Relaxed structures: Pnma CaSc2O4(100) on P63mc Al4SiC4(10-10)

2 cells of CaSc2O4(100) on 1 of Al4SiC4(10-10), with [010] along [1-210]; the film is strained by +4.2% and −2.5% in the plane and −0.3% along its normal. The learned potential PET-MAD placed the film on the substrate, for up to three pairs of terminations. DFT then relaxed up to 6 Å on each side of the interface, with the rest of the substrate held and the rest of the film rigid, and the same atoms of each slab alone.

The interface (64 Al, 64 C, 16 Ca, 64 O, 32 Sc and 16 Si atoms), relaxed in r2SCAN+rVV10:
256
Lattice="3.2699 0 0 0 21.6436 0 0 0 56" pbc="T T F"
C 3.266 11.26 7.23
Al 3.267 9.301 7.251
Al 3.267 13.108 7.529
Al 3.265 4.296 7.675
C 3.268 6.148 7.729
C 1.633 8.721 8.066
Al 1.631 11.005 8.221
C 1.635 19.44 8.181
Al 1.634 21.414 8.159
Si 1.633 6.824 8.303
C 1.632 3.312 8.411
C 1.633 14.046 8.401
Si 1.633 17.735 8.61
C 3.269 0.304 8.963
Al 3.269 2.263 9.14
Al 3.268 15.06 9.211
Al 3.269 19.76 9.178
C 3.267 17.047 9.291
Al 1.634 9.031 10.05
C 1.633 11.206 10.149
Al 1.636 4.339 10.196
Al 1.636 13.099 10.228
C 1.635 6.318 10.27
Al 3.268 0.038 10.996
C 3.269 3.289 11.133
Si 3.269 6.875 11.134
C 3.268 8.739 11.057
Al 3.268 10.827 11.092
C 3.268 19.523 11.082
C 3.268 14.152 11.152
Si 3.268 17.68 11.208
C 1.633 0.391 11.965
Al 1.635 2.327 12.028
Al 1.633 19.899 12.043
Al 1.633 15.107 12.069
C 1.634 17.078 12.072
Al 0 4.308 12.986
C 0 6.264 12.986
Al 0 9.041 12.986
C 0 11.232 12.986
Al 0 13.139 12.986
Al 1.635 0.054 13.929
C 1.635 3.329 13.929
Si 1.635 6.856 13.929
C 1.635 8.715 13.929
Al 1.635 10.876 13.929
C 1.635 14.151 13.929
Si 1.635 17.678 13.929
C 1.635 19.537 13.929
C 0 0.411 14.873
Al 0 2.317 14.873
Al 0 15.13 14.873
C 0 17.085 14.873
Al 0 19.863 14.873
Al 1.635 4.308 15.817
C 1.635 6.264 15.817
Al 1.635 9.041 15.817
C 1.635 11.232 15.817
Al 1.635 13.139 15.817
Al 0 0.054 16.761
C 0 3.329 16.761
Si 0 6.856 16.761
C 0 8.715 16.761
Al 0 10.876 16.761
C 0 14.151 16.761
Si 0 17.678 16.761
C 0 19.537 16.761
C 1.635 0.411 17.705
Al 1.635 2.317 17.705
Al 1.635 15.13 17.705
C 1.635 17.085 17.705
Al 1.635 19.863 17.705
Al 0 4.308 18.649
C 0 6.264 18.649
Al 0 9.041 18.649
C 0 11.232 18.649
Al 0 13.139 18.649
Al 1.635 0.054 19.593
C 1.635 3.329 19.593
Si 1.635 6.856 19.593
C 1.635 8.715 19.593
Al 1.635 10.876 19.593
C 1.635 14.151 19.593
Si 1.635 17.678 19.593
C 1.635 19.537 19.593
C 0 0.411 20.537
Al 0 2.317 20.537
Al 0 15.13 20.537
C 0 17.085 20.537
Al 0 19.863 20.537
Al 1.635 4.308 21.481
C 1.635 6.264 21.481
Al 1.635 9.041 21.481
C 1.635 11.232 21.481
Al 1.635 13.139 21.481
Al 0 0.054 22.425
C 0 3.329 22.425
Si 0 6.856 22.425
C 0 8.715 22.425
Al 0 10.876 22.425
C 0 14.151 22.425
Si 0 17.678 22.425
C 0 19.537 22.425
C 1.635 0.411 23.369
Al 1.635 2.317 23.369
Al 1.635 15.13 23.369
C 1.635 17.085 23.369
Al 1.635 19.863 23.369
Al 0 4.267 24.328
C 0 6.252 24.283
Al 0 9.084 24.334
Al 0 13.148 24.311
C 0 11.206 24.384
C 1.635 3.318 25.228
Si 1.635 6.854 25.167
C 1.635 14.087 25.18
Si 1.635 17.697 25.178
Al 1.635 0.038 25.295
C 1.635 8.705 25.321
C 1.635 19.56 25.28
Al 1.635 10.888 25.365
C 0 17.081 25.983
Al 0 2.28 26.232
Al 0 15.112 26.154
C 0 0.376 26.31
Al 0 19.895 26.275
C 1.635 6.227 27.065
Al 1.635 4.193 27.203
Al 1.635 9.003 27.242
Al 1.635 13.151 27.194
C 1.635 11.155 27.384
Si 0 6.93 27.75
Si 0 17.559 27.822
C 0 14.127 27.901
C 0 3.244 28.035
Al 0 10.698 28.245
C 0.001 19.457 28.168
Al 0.001 0.131 28.28
C 0 8.661 28.263
C 1.636 16.94 28.613
Al 1.635 14.994 28.92
Al 1.636 19.83 29.089
Al 1.635 2.41 29.189
C 1.636 0.349 29.393
Ca 3.269 5.624 30.46
O 1.634 14.593 30.634
Ca 0.002 17.547 30.595
O 1.633 3.563 30.664
O 1.638 19.219 30.769
O 1.634 7.066 31.327
Sc 3.265 20.917 31.433
Sc 3.268 8.606 31.906
O 3.269 12.145 31.942
Sc 3.269 14.197 31.854
Sc 3.268 3.143 32.066
O 3.267 1.195 32.205
O 1.633 9.668 32.379
O 3.269 16.25 32.524
O 3.268 5.132 32.726
O 1.631 20.802 32.688
Sc 1.635 11.738 33.066
Sc 1.633 6.26 33.346
O 1.634 13.857 33.354
O 1.633 3.005 33.459
Sc 1.632 0.931 33.581
Sc 1.634 17.136 33.56
O 3.268 7.688 33.702
O 3.269 18.39 34.022
O 3.268 10.995 34.591
O 3.267 0.215 34.728
Ca 1.633 9.239 34.942
Ca 1.633 19.898 34.936
Ca 3.268 14.398 35.03
Ca 3.267 3.701 35.103
O 1.634 5.619 35.343
O 1.634 16.319 35.386
O 1.632 2.304 36.177
O 1.632 13.126 36.177
Sc 3.268 0.861 36.632
Sc 3.269 6.263 36.638
O 3.268 8.308 36.623
Sc 3.268 11.683 36.632
Sc 3.269 17.085 36.638
O 3.268 19.13 36.623
O 1.633 10.541 37.171
O 1.633 21.363 37.171
O 3.268 4.39 37.528
O 3.268 15.212 37.528
Sc 1.633 3.248 38.068
O 1.635 6.622 38.076
Sc 1.633 8.666 38.059
Sc 1.633 14.069 38.068
O 1.635 17.443 38.076
Sc 1.633 19.488 38.059
O 3.268 1.804 38.52
O 3.268 12.625 38.52
O 3.268 9.321 39.319
O 3.268 20.143 39.319
Ca 1.633 0.442 39.666
Ca 3.269 5.849 39.726
Ca 1.633 11.263 39.666
Ca 3.269 16.671 39.726
O 1.631 3.909 40.073
O 1.631 14.731 40.073
O 1.633 7.215 40.873
O 1.633 18.037 40.873
O 3.268 1.211 41.317
Sc 3.267 3.256 41.335
Sc 3.268 8.658 41.325
O 3.268 12.032 41.317
Sc 3.267 14.077 41.335
Sc 3.268 19.48 41.325
O 1.633 9.8 41.865
O 1.633 20.622 41.865
O 3.268 5.13 42.222
O 3.268 15.951 42.222
Sc 1.634 0.852 42.754
O 1.632 2.898 42.771
Sc 1.632 6.271 42.761
Sc 1.634 11.674 42.754
O 1.632 13.719 42.771
Sc 1.632 17.093 42.761
O 3.268 7.716 43.215
O 3.268 18.537 43.215
O 3.268 0.205 44.004
O 3.268 11.027 44.004
Ca 3.266 3.8 44.374
Ca 1.634 9.014 44.385
Ca 3.266 14.621 44.374
Ca 1.634 19.836 44.385
O 1.634 5.581 44.745
O 1.634 16.403 44.745
O 1.632 2.288 45.557
O 1.632 13.109 45.557
Sc 0 0.822 45.944
Sc 0 11.644 45.944
O 0.001 8.332 46.016
O 0.001 19.154 46.016
Sc 0.002 6.264 46.202
Sc 0.002 17.086 46.202
O 1.635 10.58 46.502
O 1.635 21.402 46.502
O 3.268 4.265 46.813
O 3.268 15.087 46.813
Sc 1.633 3.227 47.288
Sc 1.633 14.049 47.288
O 1.636 6.643 47.384
O 1.636 17.464 47.384
Sc 1.634 8.607 47.47
Sc 1.634 19.429 47.47
O 0.001 1.833 48.025
O 0.001 12.654 48.025
O 0.001 9.504 48.619
O 0.001 20.326 48.619
Ca 1.638 0.295 48.768
Ca 1.638 11.117 48.768

The strained slab of Pnma CaSc2O4(100) alone (16 Ca, 64 O and 32 Sc atoms), relaxed in r2SCAN+rVV10:
112
Lattice="3.2699 0 0 0 21.6436 0 0 0 32" pbc="T T F"
Ca 0.001 5.732 6.934
Ca 0.001 16.554 6.934
O 1.635 4.116 7.078
O 1.635 14.938 7.079
O 1.635 7.264 7.672
O 1.635 18.086 7.672
Sc 3.268 3.224 8.231
Sc 3.268 14.046 8.231
O 3.269 1.255 8.3
O 3.269 12.077 8.301
Sc 3.268 8.659 8.406
Sc 3.269 19.48 8.406
O 1.634 9.699 8.876
O 1.634 20.52 8.877
O 0 5.191 9.185
O 0 16.012 9.185
Sc 1.634 0.873 9.496
Sc 1.635 11.695 9.497
O 1.634 2.944 9.682
O 1.635 13.766 9.682
Sc 1.635 6.255 9.755
Sc 1.635 17.077 9.755
O 3.269 7.717 10.136
O 0 18.538 10.136
O 3.269 0.191 10.942
O 3.268 11.012 10.942
Ca 3.269 3.629 11.319
Ca 1.633 9.223 11.327
Ca 3.269 14.451 11.32
Ca 1.634 20.045 11.327
O 1.635 5.631 11.687
O 1.635 16.452 11.687
O 1.633 2.323 12.48
O 1.633 13.144 12.48
Sc 3.269 0.88 12.934
Sc 0 6.282 12.941
O 3.269 8.326 12.925
Sc 3.269 11.701 12.934
Sc 0 17.104 12.941
O 3.269 19.148 12.925
O 1.634 10.56 13.473
O 1.634 21.381 13.473
O 3.269 4.408 13.831
O 3.269 15.23 13.831
Sc 1.634 3.266 14.37
O 1.635 6.64 14.379
Sc 1.634 8.685 14.362
Sc 1.634 14.088 14.37
O 1.635 17.462 14.379
Sc 1.634 19.506 14.362
O 3.268 1.822 14.823
O 3.268 12.644 14.823
O 3.269 9.339 15.622
O 3.269 20.161 15.622
Ca 1.634 0.46 15.969
Ca 3.269 5.868 16.029
Ca 1.634 11.282 15.969
Ca 3.269 16.689 16.029
O 1.632 3.928 16.376
O 1.632 14.749 16.376
O 1.634 7.234 17.176
O 1.634 18.055 17.176
O 3.269 1.229 17.62
Sc 3.268 3.274 17.638
Sc 3.268 8.676 17.628
O 3.269 12.051 17.62
Sc 3.268 14.096 17.638
Sc 3.268 19.498 17.628
O 1.633 9.818 18.168
O 1.633 20.64 18.168
O 3.268 5.148 18.524
O 3.268 15.97 18.524
Sc 1.635 0.871 19.057
O 1.633 2.916 19.074
Sc 1.633 6.29 19.064
Sc 1.635 11.693 19.057
O 1.633 13.738 19.074
Sc 1.633 17.112 19.064
O 3.269 7.734 19.518
O 3.269 18.556 19.518
O 3.269 0.223 20.307
O 3.269 11.045 20.307
Ca 3.267 3.818 20.676
Ca 1.635 9.032 20.688
Ca 3.267 14.64 20.676
Ca 1.635 19.854 20.688
O 1.635 5.599 21.047
O 1.635 16.421 21.047
O 1.633 2.306 21.86
O 1.633 13.128 21.86
Sc 0.001 0.84 22.247
Sc 0.001 11.662 22.247
O 0.002 8.351 22.319
O 0.002 19.173 22.319
Sc 0.003 6.282 22.505
Sc 0.003 17.104 22.505
O 1.636 10.599 22.805
O 1.636 21.42 22.805
O 3.269 4.284 23.116
O 3.269 15.106 23.116
Sc 1.634 3.246 23.591
Sc 1.634 14.068 23.591
O 1.637 6.661 23.687
O 1.637 17.483 23.687
Sc 1.635 8.626 23.773
Sc 1.635 19.448 23.773
O 0.002 1.851 24.328
O 0.002 12.673 24.328
O 0.002 9.523 24.922
O 0.002 20.344 24.922
Ca 1.639 0.314 25.071
Ca 1.639 11.136 25.071
